Relaxed structures: P63mc AlN(11-20) on Fm-3m Cs2TeCl6(100)

2 cells of AlN(11-20) on 1 of Cs2TeCl6(100), with [1-10-1] along [011]; the film is strained by +4.4% and −3.4% in the plane and +0.2% along its normal. The learned potential PET-MAD placed the film on the substrate, for up to three pairs of terminations. DFT then relaxed up to 6 Å on each side of the interface, with the rest of the substrate held and the rest of the film rigid, and the same atoms of each slab alone.

The interface (48 Al, 24 Cl, 8 Cs, 48 N and 4 Te atoms), relaxed in r2SCAN+rVV10:
132
Lattice="7.3418 0 0 0 7.3418 0 0 0 53.76" pbc="T T F"
Cl 3.665 3.672 6.779
Cs 3.669 0.001 7.126
Cl 5.466 1.849 9.426
Cl 1.875 1.853 9.427
Te 3.674 3.671 9.369
Cl 1.876 5.484 9.431
Cl 5.469 5.486 9.424
Cl 3.676 3.669 11.915
Cs 0.005 3.668 11.984
Cs 3.674 7.341 12.056
Cl 7.339 7.338 12.064
Te 0 0 14.627
Cl 1.803 1.803 14.627
Cl 5.539 1.803 14.627
Cl 1.803 5.539 14.627
Cl 5.539 5.539 14.627
Cl 0 0 17.177
Cs 3.671 0 17.222
Cs 0 3.671 17.222
Cl 3.671 3.671 17.268
Cl 1.868 1.868 19.818
Cl 5.474 1.868 19.818
Te 3.671 3.671 19.818
Cl 1.868 5.474 19.818
Cl 5.474 5.474 19.818
Cs 0.01 3.657 22.402
Cl 3.655 3.671 22.362
Cs 3.625 7.316 22.454
Cl 7.33 7.283 22.609
Cl 5.52 1.803 24.8
Cl 1.754 1.755 24.948
Cl 5.507 5.52 24.926
Cl 1.727 5.536 25.023
Te 7.251 7.327 25.068
Cs 0.07 3.522 27.325
Cl 6.508 0.288 27.794
Al 0.247 0.259 29.89
N 1.446 1.649 29.89
N 4.519 2.247 29.92
N 0.876 5.884 29.932
N 5.121 5.298 29.953
Al 3.144 1.099 30.083
Al 3.974 3.939 30.127
Al 6.818 4.819 30.23
N 6.409 0.405 31.403
Al 5.628 2.097 31.41
Al 1.33 2.72 31.412
Al 1.952 5.795 31.422
Al 4.993 6.43 31.423
N 6.973 3.488 31.488
N 2.713 4.085 31.473
N 3.297 7.186 31.452
Al 0.118 0.289 32.993
Al 3.179 0.904 33.031
N 1.472 1.677 33.011
N 4.574 2.249 33.013
Al 3.792 3.96 33.035
N 5.146 5.356 33.017
N 0.896 5.922 33.019
Al 6.853 4.568 33.058
N 6.404 0.418 34.565
Al 5.625 2.122 34.572
Al 1.349 2.726 34.571
N 6.982 3.499 34.588
N 2.726 4.089 34.58
Al 1.951 5.8 34.572
Al 5.022 6.406 34.574
N 3.312 7.177 34.576
Al 0.118 0.293 36.132
Al 3.187 0.896 36.132
N 1.479 1.669 36.132
N 4.562 2.257 36.131
Al 3.789 3.964 36.132
Al 6.858 4.567 36.132
N 5.15 5.34 36.132
N 0.891 5.928 36.131
N 6.398 0.422 37.686
Al 5.625 2.129 37.686
Al 1.352 2.732 37.686
N 6.986 3.505 37.686
N 2.727 4.093 37.686
Al 1.954 5.8 37.686
Al 5.023 6.402 37.686
N 3.315 7.176 37.686
Al 0.118 0.293 39.24
Al 3.187 0.896 39.24
N 1.479 1.669 39.24
N 4.562 2.257 39.24
Al 3.789 3.964 39.24
Al 6.858 4.567 39.24
N 5.15 5.34 39.24
N 0.891 5.928 39.24
N 6.398 0.422 40.794
Al 5.625 2.129 40.795
Al 1.352 2.732 40.795
N 6.986 3.505 40.795
N 2.727 4.093 40.794
Al 1.954 5.8 40.795
Al 5.023 6.402 40.795
N 3.315 7.176 40.795
Al 0.12 0.292 42.343
Al 3.185 0.898 42.343
N 1.477 1.667 42.345
N 4.559 2.255 42.344
Al 3.791 3.963 42.343
Al 6.856 4.569 42.343
N 5.147 5.338 42.345
N 0.888 5.926 42.344
N 6.403 0.416 43.899
Al 5.627 2.124 43.881
Al 1.346 2.735 43.881
N 6.978 3.511 43.899
N 2.732 4.087 43.899
Al 1.956 5.795 43.881
Al 5.017 6.406 43.881
N 3.307 7.181 43.899
Al 0.115 0.273 45.493
Al 3.164 0.894 45.492
N 1.468 1.658 45.459
N 4.549 2.247 45.457
Al 3.786 3.944 45.493
Al 6.835 4.565 45.492
N 5.138 5.329 45.459
N 0.878 5.918 45.457
Al 5.808 2.092 46.809
Al 1.311 2.918 46.812
Al 2.137 5.763 46.809
Al 4.982 6.589 46.812
N 6.344 0.391 46.972
N 6.952 3.456 46.973
N 2.673 4.062 46.972
N 3.281 7.127 46.973

The strained slab of P63mc AlN(11-20) alone (48 Al and 48 N atoms), relaxed in r2SCAN+rVV10:
96
Lattice="7.3418 0 0 0 7.3418 0 0 0 30.24" pbc="T T F"
N 1.44 1.621 6.588
N 4.508 2.223 6.588
N 5.111 5.292 6.588
N 0.837 5.894 6.588
Al 0.293 0.253 6.752
Al 3.141 1.077 6.752
Al 3.964 3.924 6.752
Al 6.812 4.748 6.752
N 6.379 0.406 8.115
Al 5.613 2.104 8.077
Al 1.321 2.725 8.077
N 6.964 3.492 8.115
N 2.708 4.077 8.115
Al 1.942 5.775 8.077
Al 4.991 6.396 8.077
N 3.293 7.162 8.115
Al 0.11 0.284 9.689
Al 3.172 0.893 9.689
N 1.464 1.673 9.675
N 4.561 2.247 9.675
Al 3.781 3.955 9.689
Al 6.843 4.564 9.689
N 5.135 5.343 9.675
N 0.89 5.918 9.675
N 6.388 0.414 11.235
Al 5.614 2.123 11.23
Al 1.34 2.726 11.23
N 6.974 3.5 11.235
N 2.717 4.086 11.235
Al 1.944 5.794 11.23
Al 5.011 6.397 11.23
N 3.303 7.17 11.235
Al 0.109 0.289 12.789
Al 3.178 0.892 12.789
N 1.47 1.665 12.789
N 4.553 2.253 12.789
Al 3.78 3.96 12.789
Al 6.849 4.562 12.789
N 5.141 5.336 12.789
N 0.882 5.924 12.789
N 6.389 0.417 14.343
Al 5.616 2.124 14.343
Al 1.343 2.727 14.343
N 6.976 3.5 14.343
N 2.718 4.088 14.343
Al 1.945 5.795 14.343
Al 5.013 6.398 14.343
N 3.305 7.171 14.343
Al 0.109 0.289 15.897
Al 3.178 0.892 15.898
N 1.47 1.665 15.897
N 4.553 2.253 15.897
Al 3.78 3.96 15.897
Al 6.849 4.562 15.898
N 5.141 5.336 15.897
N 0.882 5.924 15.897
N 6.389 0.417 17.451
Al 5.616 2.124 17.452
Al 1.343 2.727 17.452
N 6.976 3.5 17.452
N 2.718 4.088 17.451
Al 1.945 5.795 17.452
Al 5.013 6.398 17.452
N 3.305 7.171 17.452
Al 0.111 0.288 19
Al 3.176 0.894 19.001
N 1.468 1.663 19.002
N 4.55 2.251 19.002
Al 3.782 3.959 19
Al 6.847 4.565 19.001
N 5.138 5.333 19.002
N 0.879 5.921 19.002
Al 5.617 2.12 20.538
Al 1.337 2.73 20.538
Al 1.946 5.791 20.538
Al 5.008 6.401 20.538
N 6.394 0.411 20.556
N 6.969 3.506 20.556
N 2.723 4.082 20.556
N 3.298 7.177 20.556
Al 0.106 0.269 22.15
Al 3.155 0.889 22.149
N 1.458 1.654 22.116
N 4.54 2.243 22.114
Al 3.777 3.939 22.15
Al 6.826 4.56 22.149
N 5.129 5.324 22.116
N 0.869 5.913 22.114
Al 5.799 2.088 23.466
Al 1.302 2.913 23.469
Al 2.128 5.758 23.466
Al 4.973 6.584 23.469
N 6.335 0.387 23.629
N 6.943 3.451 23.63
N 2.664 4.057 23.629
N 3.272 7.122 23.63
